Relaxed crystal structures

K2ZrTe3 (P21/c), relaxed in r2SCAN+rVV10:
{"group": "P2_1/c", "cell": {"a": 8.745, "b": 14.339, "c": 7.013, "beta": 103.71}, "sites": [["K", "4e", 0.1193, 0.1394, 0.0232], ["K", "4e", 0.3346, 0.0295, 0.6492], ["Zr", "4e", 0.2905, 0.7503, 0.3105], ["Te", "4e", 0.0656, 0.6525, 0.0124], ["Te", "4e", 0.2751, 0.5853, 0.5747], ["Te", "4e", 0.4572, 0.1895, 0.3507]]}
